Relaxed surfaces of Sc5Se4S (R-3m)

Miller indices refer to the conventional cell with roughly a = 3.8 Å, c = 47.7 Å. A slab's termination, or an adsorbate's site, needn't be the most stable one. Unless it was free, the lattice is the bulk crystal's, which may come from another functional.

A (01-12) slab (4 S, 20 Sc and 16 Se atoms), relaxed in r2SCAN with the first 20 atoms held:
40
Lattice="3.7748 0 0 0 16.1864 0 0 0 29.7796" pbc="T T F"
Sc 1.887 3.739 11.758
Sc 0 13.65 12.005
Se 1.887 8.514 12.407
Se 0 1.927 12.612
Sc 0 6.773 13.27
S 1.887 14.866 13.27
Se 0 11.619 13.929
Se 1.887 5.031 14.133
Sc 0 16.082 14.535
Sc 1.887 9.806 14.782
Sc 0 3.299 14.998
Sc 1.887 13.21 15.245
Se 0 8.074 15.646
Se 1.887 1.487 15.851
Sc 1.887 6.333 16.509
S 0 14.426 16.509
Se 1.887 11.178 17.168
Se 0 4.591 17.373
Sc 1.887 15.642 17.774
Sc 0 9.366 18.021
Se 0 12.491 7.578
Sc 1.887 10.76 8.518
Se 0 8.839 8.926
Sc 1.887 13.903 9.011
S 0 15.39 9.977
Sc 1.887 7.313 10.141
Se 0 5.38 10.678
Se 1.887 12.007 10.831
Sc 1.887 0.274 11.352
Sc 0 10.128 11.454
Sc 1.887 2.977 18.326
Sc 0 12.831 18.428
Se 0 1.099 18.949
Se 1.887 7.726 19.101
Sc 0 5.792 19.639
S 1.887 13.902 19.802
Sc 0 15.389 20.769
Se 1.887 4.266 20.854
Sc 0 2.345 21.262
Se 1.887 0.614 22.201

A (01-15) slab (4 S, 20 Sc and 16 Se atoms), relaxed in r2SCAN with the first 18 atoms held:
40
Lattice="3.7748 0 0 1.8874 16.9392 0 0 0 28.7302" pbc="T T F"
Se 3.775 0.159 11.994
Se 1.887 10.471 12.045
S 3.775 13.785 12.019
Sc 3.775 8.529 12.536
Se 1.887 6.664 13.053
Sc 1.887 14.736 13.494
Sc 3.775 4.789 13.567
Sc 3.775 11.782 13.641
Se 1.887 2.915 14.081
Sc 3.775 1.05 14.598
Se 3.775 9.42 15.14
S 1.887 12.733 15.115
Se 3.775 16.047 15.09
Sc 1.887 7.478 15.631
Se 3.775 5.612 16.148
Sc 3.775 13.685 16.589
Sc 1.887 3.738 16.662
Sc 1.887 10.73 16.736
Sc 3.775 13.733 7.927
Se 3.775 11.324 8.864
S 1.887 15.041 8.912
Sc 1.887 9.473 9.651
Se 3.775 7.602 9.753
Sc 1.887 12.814 10.439
Sc 3.775 15.725 10.467
Sc 1.887 5.904 10.626
Se 3.775 3.91 10.749
Sc 1.887 2.188 11.625
Se 3.775 1.87 17.114
Sc 1.887 0.109 17.799
Se 1.887 15.082 18.055
S 3.775 11.643 18.242
Se 1.887 8.247 18.265
Sc 3.775 6.393 18.577
Se 1.887 4.581 19.437
Sc 1.887 12.873 19.485
Sc 3.775 2.571 19.585
Se 1.887 0.883 20.524
Sc 1.887 15.871 20.561
Se 3.775 13.993 21.161

A (01-18) slab (4 S, 20 Sc and 16 Se atoms), relaxed in r2SCAN:
40
Lattice="3.7748 0 0 0 18.255 0 0 0 26.7449" pbc="T T F"
Sc 0 12.613 7.881
Se 0 10.103 8.468
Se 0 6.274 8.552
Se 0 2.494 8.899
Sc 1.887 8.134 8.895
S 1.887 13.662 9.095
Sc 1.887 4.479 9.251
Sc 1.887 0.658 9.644
Se 0 17.002 9.585
Sc 1.887 11.278 10.284
Sc 0 14.308 10.686
Sc 0 6.7 11.349
Se 1.887 8.715 11.447
Sc 0 2.892 11.656
Se 1.887 4.838 11.834
S 0 11.994 11.937
Se 1.887 1.021 12.248
Sc 0 17.323 12.225
Se 1.887 15.328 12.505
Sc 0 9.738 13.219
Sc 1.887 12.722 13.526
Se 0 7.132 14.24
Se 0 3.184 14.497
Sc 1.887 5.137 14.52
S 1.887 10.466 14.808
Se 0 17.622 14.911
Sc 1.887 1.313 15.089
Se 0 13.745 15.298
Sc 1.887 15.76 15.396
Sc 1.887 8.152 16.059
Sc 0 11.182 16.461
Sc 0 3.547 17.101
Se 1.887 5.458 17.16
Sc 0 17.982 17.494
S 0 8.798 17.65
Se 1.887 1.711 17.846
Sc 0 14.326 17.85
Se 1.887 16.186 18.193
Se 1.887 12.357 18.277
Sc 1.887 9.847 18.864

A (10-11) slab (4 S, 20 Sc and 16 Se atoms), relaxed in r2SCAN with the first 23 atoms held:
40
Lattice="3.7748 0 0 -1.8874 16.076 0 0 0 30.6696" pbc="T T F"
Sc 1.887 14.852 11.68
Sc 1.887 11.425 11.913
Se 1.887 6.617 12.239
S 1.887 0.222 12.674
Se 0 9.902 13.108
Sc 0 5.095 13.435
Sc 0 1.667 13.668
Se 1.887 13.249 13.973
Sc 1.887 8.37 14.305
Se 1.887 3.491 14.636
Sc 0 15.073 14.941
Sc 0 11.646 15.174
Se 0 6.839 15.501
S 0 0.443 15.935
Se 1.887 10.124 16.37
Sc 1.887 5.316 16.696
Sc 1.887 1.889 16.929
Se 0 13.471 17.235
Sc 0 8.592 17.566
Se 0 3.713 17.898
Sc 1.887 15.295 18.203
Sc 1.887 11.868 18.436
Se 1.887 7.06 18.762
Se 1.887 12.891 7.598
Sc 0 14.564 8.721
Sc 0 11.368 8.856
S 0 0.15 9.373
Se 1.887 9.582 9.676
Sc 1.887 1.504 10.585
Se 0 13.048 10.859
Sc 0 8.285 11.145
Se 0 3.249 11.391
S 1.887 0.549 19.292
Se 0 10.507 19.815
Sc 0 2.134 19.96
Sc 0 5.613 20.19
Sc 1.887 8.72 20.737
Se 1.887 3.74 21.218
Se 0 7.639 22.282
Sc 1.887 5.856 22.721
